Relaxed surfaces of AgAlSnSe4 (Imma)

Miller indices refer to the conventional cell with roughly a = 7.8 Å, b = 7.8 Å, c = 11.0 Å. A slab's termination, or an adsorbate's site, needn't be the most stable one. Unless it was free, the lattice is the bulk crystal's, which may come from another functional.

A (211) slab (8 Ag, 8 Al, 32 Se and 8 Sn atoms), relaxed in r2SCAN with the first 19 atoms held:
56
Lattice="7.8111 0 0 -3.8275 12.8425 0 0 0 27.7647" pbc="T T F"
Ag 0.07 4.835 11.863
Se 3.911 2.31 11.995
Se -0.156 2.242 12.211
Se 2.053 8.86 12.305
Se -2.167 8.812 12.425
Al 3.856 10.574 13.07
Se 2.069 12.336 13.715
Se -2.151 12.287 13.835
Se 3.885 6.063 13.929
Se -0.182 5.995 14.145
Ag 3.659 3.471 14.277
Sn -0.144 1.256 14.752
Al -2.057 7.677 14.752
Sn 1.848 7.677 14.752
Ag 0.038 11.884 15.228
Se 3.878 9.36 15.36
Se -0.189 9.292 15.575
Se 5.848 3.067 15.669
Se 1.628 3.019 15.789
Se 0.298 5.12 6.839
Se 3.922 4.761 7.363
Sn 4.047 0.067 8.029
Ag -0.011 2.977 8.095
Sn -1.751 6.268 8.094
Al 1.977 6.3 8.273
Se 0.188 8.146 8.445
Se 3.733 8.077 8.78
Se 2.156 1.828 8.908
Se 5.775 1.838 9.115
Ag 2.115 10.016 9.529
Al 3.938 3.519 9.657
Se 2.144 5.209 10.457
Se 5.707 5.25 10.509
Se 0.189 11.831 10.526
Se 3.822 11.756 10.72
Ag -0.192 9 10.836
Al 5.825 0.615 11.411
Sn 1.882 0.651 11.397
Sn 3.874 7.08 11.377
Al -0.203 4.741 16.525
Se 5.858 6.531 17.093
Se 1.607 6.461 17.22
Se 7.718 0.29 17.333
Se 3.587 0.173 17.538
Ag 3.867 10.519 17.739
Al 1.694 2.04 17.985
Ag 3.808 5.311 17.989
Sn -0.151 8.408 18.022
Sn 5.613 1.894 18.346
Se -0.144 3.617 18.828
Se 1.718 9.811 19.159
Se 3.446 3.184 19.277
Se -1.911 9.826 19.319
Al -0.069 11.402 19.365
Se 6.084 0.596 20.636
Se 0.16 12.712 21.333

A (100) slab (12 Ag, 12 Al, 48 Se and 12 Sn atoms), relaxed in r2SCAN:
84
Lattice="11.0234 0 0 0 15.399 0 0 0 26.3301" pbc="T T F"
Se 4.824 10.009 7.165
Sn 3.004 13.397 7.17
Sn 8.051 2.21 7.294
Se 6.239 5.325 7.277
Se 5.659 13.487 7.394
Se 5.406 1.994 7.477
Se 7.365 7.283 8.111
Se 3.634 8.12 8.054
Se 8.045 11.114 8.859
Se 2.964 4.283 8.979
Al 5.461 11.562 9.047
Al 5.532 0.011 9.143
Se 8.108 0.111 9.207
Al 5.545 3.855 9.209
Se 2.953 15.365 9.161
Se 2.858 11.688 9.285
Se 8.156 3.799 9.501
Al 5.48 7.708 9.524
Ag 2.002 9.157 9.716
Ag 9.128 13.193 9.795
Ag 1.868 2.203 9.89
Ag 8.926 6.362 9.91
Se 5.625 9.671 10.905
Se 5.501 13.47 10.881
Se 5.538 1.928 10.98
Se 5.341 5.789 10.998
Sn 8.336 9.856 11.094
Sn 2.824 13.543 11.141
Sn 8.222 1.855 11.246
Sn 2.63 5.519 11.219
Se 0.037 9.616 11.289
Se 10.95 5.775 11.413
Se 0.068 13.509 11.419
Se 10.98 1.913 11.558
Se 8.392 7.848 12.921
Se 2.52 7.633 13.008
Al 10.933 7.749 13.046
Ag 4.276 9.59 13.123
Al 0.096 11.601 13.119
Se 2.642 11.645 13.144
Se 8.486 11.552 13.095
Ag 4.276 1.96 13.207
Ag 6.816 5.775 13.165
Ag 6.628 13.474 13.165
Al 0.096 15.347 13.211
Se 2.642 15.304 13.186
Se 8.486 15.397 13.235
Al 10.933 3.8 13.284
Se 2.52 3.917 13.322
Se 8.392 3.701 13.409
Se 10.98 9.636 14.772
Se 10.95 5.775 14.917
Se 0.068 13.44 14.911
Se 0.037 1.933 15.041
Sn 2.63 6.03 15.111
Sn 8.222 9.694 15.084
Sn 8.336 1.693 15.236
Sn 2.824 13.405 15.189
Se 5.341 5.76 15.332
Se 5.625 1.878 15.425
Se 5.538 9.621 15.35
Se 5.501 13.478 15.449
Ag 8.926 5.187 16.42
Ag 1.868 9.346 16.441
Ag 9.128 13.755 16.535
Ag 2.002 2.393 16.614
Al 5.48 3.842 16.806
Se 8.156 7.751 16.829
Se 2.858 15.26 17.045
Al 5.545 7.694 17.122
Se 8.108 11.438 17.123
Al 5.532 11.538 17.187
Se 2.953 11.583 17.169
Al 5.461 15.386 17.283
Se 2.964 7.266 17.352
Se 8.045 0.435 17.471
Se 7.365 4.266 18.219
Se 3.634 3.429 18.276
Se 5.406 9.555 18.853
Se 5.659 13.461 18.936
Sn 8.051 9.339 19.036
Se 6.239 6.225 19.053
Se 4.824 1.54 19.165
Sn 3.004 13.552 19.16

A (211) slab (16 Ag, 16 Al, 64 Se and 16 Sn atoms), relaxed in r2SCAN with the first 44 atoms held:
112
Lattice="13.4007 0 0 4.462 14.9715 0 0 0 27.8586" pbc="T T F"
Sn 9.061 3.522 11.482
Sn 3.476 7.265 11.482
Al 10.176 7.265 11.482
Sn 11.292 11.007 11.482
Sn 5.707 14.75 11.482
Al 12.407 14.75 11.482
Ag 13.609 4.056 11.957
Ag 15.84 11.541 11.957
Se 10.093 1.096 12.089
Se 12.324 8.582 12.089
Se 11.189 5.013 12.305
Se 13.42 12.499 12.305
Se 3.5 1.006 12.399
Se 5.731 8.491 12.399
Se 4.659 5.064 12.519
Se 6.89 12.549 12.519
Al 6.858 6.274 13.164
Al 9.089 13.759 13.164
Se 9.057 7.484 13.809
Se 11.288 14.969 13.809
Se 7.985 4.056 13.929
Se 10.216 11.541 13.929
Se 0.296 0.049 14.023
Se 2.527 7.534 14.023
Se 1.392 3.966 14.239
Se 3.623 11.451 14.239
Ag 11.277 1.006 14.371
Ag 13.508 8.492 14.371
Sn 2.425 1.54 14.846
Al 3.54 5.283 14.846
Sn 10.241 5.283 14.846
Sn 4.656 9.025 14.846
Al 5.771 12.768 14.846
Sn 12.472 12.768 14.846
Ag 6.973 2.074 15.322
Ag 9.204 9.559 15.322
Se 5.688 6.6 15.454
Se 7.919 14.085 15.454
Se 4.554 3.031 15.669
Se 6.785 10.517 15.669
Se 12.496 6.509 15.763
Se 14.727 13.995 15.763
Se 11.424 3.082 15.883
Se 13.655 10.567 15.883
Se 8.376 8.615 6.746
Se 13.859 3.766 6.932
Se 15.968 11.248 6.905
Se 14.658 7.865 7.446
Se 12.433 0.366 7.455
Sn 7.866 1.615 8.111
Ag 11.813 4.596 8.098
Ag 13.993 12.196 8.108
Sn 2.157 5.419 8.197
Sn 4.225 12.862 8.207
Al 3.29 9.329 8.35
Al 1.103 1.825 8.379
Sn 10.091 8.981 8.416
Se 3.378 3.03 8.536
Se 5.519 10.595 8.532
Ag 7.089 7.481 8.703
Se 4.471 7.115 8.868
Se 12.281 10.378 8.887
Se 6.711 14.601 8.893
Se 10.108 2.902 8.987
Se 11.371 6.871 9.214
Se 13.549 14.427 9.194
Ag 4.577 0.606 9.629
Al 13.5 8.198 9.735
Al 11.236 0.734 9.75
Se 13.363 1.975 10.539
Se 15.576 9.469 10.521
Se 6.866 1.957 10.616
Se 14.626 6.013 10.594
Se 16.815 13.532 10.622
Se 9.087 9.521 10.749
Se 8.013 6.006 10.792
Se 10.249 13.462 10.808
Ag 4.247 3.117 10.943
Ag 6.454 10.542 10.898
Al 13.536 4.303 16.624
Al 15.865 11.745 16.621
Se 2.353 5.491 17.157
Se 4.627 13.004 17.185
Se 9.26 5.574 17.317
Se 3.595 9.581 17.318
Se 1.406 2.09 17.357
Se 8.22 1.908 17.492
Se 10.394 9.542 17.614
Se 11.581 13.031 17.583
Ag 6.911 6.626 17.781
Ag 9.148 14.163 17.862
Ag 15.227 7.82 18.026
Sn 3.781 3.321 18.143
Al 12.698 10.708 18.104
Sn 5.986 10.842 18.118
Ag 13.075 0.365 18.153
Sn 13.838 14.442 18.165
Al 10.213 3.327 18.416
Sn 11.389 7.01 18.417
Se 12.435 4.551 18.926
Se 14.755 12.032 18.935
Se 5.55 4.837 19.249
Al 6.922 2.875 19.319
Se 6.777 8.708 19.346
Se 7.889 12.174 19.298
Se 11.02 1.04 19.41
Se 4.932 1.335 19.418
Se 13.288 8.695 19.359
Al 8.843 9.953 19.452
Se 8.84 3.662 20.472
Se 9.972 7.053 20.709
Se 10.039 9.287 21.391

A (110) slab (4 Ag, 4 Al, 16 Se and 4 Sn atoms), relaxed in r2SCAN with the first 8 atoms held:
28
Lattice="7.8111 0 0 0.0327 7.8111 0 0 0 25.3347" pbc="T T F"
Ag 6.05 7.716 11.396
Se 3.812 3.884 12.603
Se 0.221 3.892 12.732
Se 3.828 0.14 12.827
Al 2.025 2.016 12.779
Sn 2.041 5.922 12.779
Se 0.237 0.148 12.956
Ag 5.843 4.128 14.162
Se 4.437 7.415 6.746
Sn 5.894 1.938 7.174
Se 7.694 4.615 7.257
Se 3.848 3.751 7.461
Al 5.503 5.518 7.677
Ag 2.995 0.076 8.801
Sn 7.806 3.975 9.839
Se 5.86 2.07 9.923
Al 3.863 3.757 10.013
Se 5.669 5.589 10.1
Se 2.075 5.753 10.087
Se 2.005 2.044 10.191
Al 0.325 0.125 15.424
Sn 4.201 0.405 15.396
Se 2.19 6.04 15.397
Se 1.992 1.962 15.559
Se 6.307 1.876 15.84
Ag 0.364 4.106 15.884
Se 5.075 5.9 16.24
Se 7.245 6.348 17.109

A (013) slab (16 Ag, 16 Al, 64 Se and 16 Sn atoms), relaxed in r2SCAN with the first 44 atoms held:
112
Lattice="13.4007 0 0 -4.7204 15.1903 0 0 0 27.719" pbc="T T F"
Sn 0.986 2.389 11.456
Al 7.687 2.389 11.456
Sn -0.194 6.186 11.456
Sn -1.374 9.984 11.456
Al 5.326 9.984 11.456
Sn -2.554 13.781 11.456
Ag 4.355 5.518 11.708
Ag 1.994 13.113 11.708
Se 3.242 1.007 12.117
Se 0.882 8.602 12.117
Se 9.835 1.24 12.341
Se 8.805 4.553 12.341
Se 7.475 8.835 12.341
Se 6.445 12.148 12.341
Se 1.935 4.766 12.395
Se -0.425 12.361 12.395
Al 11.005 3.42 13.114
Al 8.644 11.015 13.114
Se 6.673 2.074 13.832
Se 4.313 9.669 13.832
Se -0.197 2.287 13.887
Se -1.226 5.6 13.887
Se -2.557 9.882 13.887
Se -3.587 13.195 13.887
Se 5.367 5.832 14.11
Se 3.006 13.427 14.11
Ag 4.254 1.322 14.519
Ag 1.893 8.917 14.519
Sn 8.802 0.653 14.772
Al 0.922 4.451 14.772
Sn 7.622 4.451 14.772
Sn 6.442 8.248 14.772
Al -1.438 12.046 14.772
Sn 5.262 12.046 14.772
Ag 10.99 7.58 15.024
Ag 8.63 15.175 15.024
Se 9.877 3.069 15.434
Se 7.517 10.665 15.434
Se 3.07 3.302 15.657
Se 2.04 6.615 15.657
Se 8.571 6.828 15.711
Se 0.71 10.897 15.657
Se -0.32 14.21 15.657
Se 6.211 14.423 15.711
Se -0.295 1.614 6.829
Se 10.777 6.921 6.965
Se 2.118 13.138 7.048
Se 5.475 1.529 7.419
Se 2.971 9.385 7.448
Se 8.55 7.098 7.867
Ag 0.026 4.028 7.961
Sn 6.624 3.966 8.078
Sn 5.274 8.106 8.172
Ag -0.059 12.525 8.216
Sn 7.562 0.155 8.36
Sn 3.982 11.765 8.359
Al 1.146 0.836 8.504
Se 5.212 14.154 8.511
Ag 11.296 2.08 8.582
Al -1.256 7.769 8.663
Se 0.795 6.523 8.898
Se -1.626 14.465 8.9
Se 8.772 2.535 9.048
Se -0.247 10.02 8.972
Se 2.396 2.808 9.118
Se 6.309 10.448 9.074
Ag 8.612 8.983 9.721
Al 4.391 1.405 9.779
Al 2.022 8.972 9.781
Ag 8.698 5.912 10.139
Se 13.335 0.075 10.501
Se 5.63 3.534 10.571
Se 4.139 7.849 10.605
Se 6.474 0.215 10.701
Se 12.093 3.757 10.72
Se 3.097 11.101 10.699
Se 9.707 11.254 10.713
Se 10.948 7.561 10.756
Ag 5.986 14.354 10.982
Al 4.161 5.514 16.49
Al 1.849 13.016 16.489
Se 7.409 0.221 17.12
Se -0.104 4.204 17.08
Se 6.341 4.395 17.2
Se -2.457 11.713 17.201
Se 4.071 11.887 17.229
Se 1.103 0.323 17.262
Se 5.439 7.668 17.264
Se -1.417 7.946 17.379
Ag 8.874 10.186 17.624
Ag 10.9 3.583 17.778
Ag 5.737 2.063 17.936
Ag 3.704 9.393 17.93
Al 7.754 6.524 18.012
Sn -0.203 10.363 18.025
Al 5.563 13.68 17.975
Sn 1.981 2.804 18.15
Sn -1.293 14.146 18.102
Sn 0.754 6.525 18.325
Se 8.903 0.175 18.941
Se 3.076 5.172 18.887
Se 0.939 12.73 18.858
Al 12.977 0.078 19.064
Se 9.247 5.003 19.149
Al 10.693 6.893 19.257
Se 1.622 8.931 19.261
Se 7.424 13.085 19.269
Se 3.87 1.278 19.409
Se 8.698 8.353 19.36
Se 11.543 1.837 19.702
Se 0.452 1.936 20.443
Se -0.768 6.19 20.443

A (013) slab (16 Ag, 16 Al, 64 Se and 16 Sn atoms), relaxed in r2SCAN with the first 44 atoms held:
112
Lattice="13.4007 0 0 -4.7204 15.1903 0 0 0 27.719" pbc="T T F"
Sn 0.986 2.389 11.456
Al 7.687 2.389 11.456
Sn -0.194 6.186 11.456
Sn -1.374 9.984 11.456
Al 5.326 9.984 11.456
Sn -2.554 13.781 11.456
Ag 4.355 5.518 11.708
Ag 1.994 13.113 11.708
Se 3.242 1.007 12.117
Se 0.882 8.602 12.117
Se 9.835 1.24 12.341
Se 8.805 4.553 12.341
Se 7.475 8.835 12.341
Se 6.445 12.148 12.341
Se 1.935 4.766 12.395
Se -0.425 12.361 12.395
Al 11.005 3.42 13.114
Al 8.644 11.015 13.114
Se 6.673 2.074 13.832
Se 4.313 9.669 13.832
Se -0.197 2.287 13.887
Se -1.226 5.6 13.887
Se -2.557 9.882 13.887
Se -3.587 13.195 13.887
Se 5.367 5.832 14.11
Se 3.006 13.427 14.11
Ag 4.254 1.322 14.519
Ag 1.893 8.917 14.519
Sn 8.802 0.653 14.772
Al 0.922 4.451 14.772
Sn 7.622 4.451 14.772
Sn 6.442 8.248 14.772
Al -1.438 12.046 14.772
Sn 5.262 12.046 14.772
Ag 10.99 7.58 15.024
Ag 8.63 15.175 15.024
Se 9.877 3.069 15.434
Se 7.517 10.665 15.434
Se 3.07 3.302 15.657
Se 2.04 6.615 15.657
Se 8.571 6.828 15.711
Se 0.71 10.897 15.657
Se -0.32 14.21 15.657
Se 6.211 14.423 15.711
Se -0.298 1.613 6.837
Se 10.771 6.941 6.96
Se 2.114 13.143 7.046
Se 5.473 1.531 7.419
Se 2.962 9.378 7.452
Se 8.546 7.101 7.87
Ag 0.028 4.028 7.96
Sn 6.619 3.968 8.08
Sn 5.269 8.107 8.173
Ag -0.057 12.525 8.221
Sn 7.564 0.159 8.357
Sn 3.98 11.766 8.352
Al 1.147 0.834 8.506
Se 5.213 14.161 8.512
Ag 11.3 2.062 8.606
Al -1.258 7.768 8.664
Se 0.79 6.519 8.896
Se -1.625 14.465 8.902
Se 8.768 2.542 9.048
Se -0.247 10.02 8.974
Se 2.395 2.807 9.118
Se 6.31 10.446 9.077
Ag 8.598 8.981 9.73
Al 4.392 1.405 9.778
Al 2.023 8.977 9.785
Ag 8.699 5.914 10.142
Se 13.338 0.074 10.506
Se 5.628 3.534 10.574
Se 4.138 7.849 10.608
Se 6.476 0.215 10.699
Se 12.092 3.751 10.725
Se 3.098 11.102 10.699
Se 9.714 11.255 10.714
Se 10.946 7.564 10.757
Ag 5.986 14.355 10.984
Al 4.161 5.513 16.489
Al 1.849 13.016 16.491
Se 7.409 0.216 17.124
Se -0.106 4.205 17.082
Se 6.342 4.396 17.2
Se -2.438 11.706 17.229
Se 4.074 11.883 17.226
Se 1.109 0.323 17.259
Se 5.438 7.667 17.267
Se -1.411 7.948 17.377
Ag 8.837 10.256 17.662
Ag 10.895 3.587 17.783
Ag 5.745 2.062 17.935
Ag 3.702 9.393 17.936
Al 7.752 6.534 18.01
Sn -0.196 10.356 18.02
Al 5.565 13.675 17.973
Sn -1.291 14.152 18.11
Sn 1.98 2.807 18.15
Sn 0.753 6.521 18.327
Se 8.908 0.172 18.943
Se 3.074 5.176 18.888
Se 0.938 12.714 18.858
Al 12.986 0.07 19.06
Se 9.247 5.017 19.151
Al 10.691 6.909 19.256
Se 1.617 8.93 19.265
Se 7.435 13.07 19.251
Se 3.872 1.292 19.408
Se 8.695 8.37 19.351
Se 11.529 1.815 19.687
Se 0.437 1.928 20.443
Se -0.774 6.195 20.443
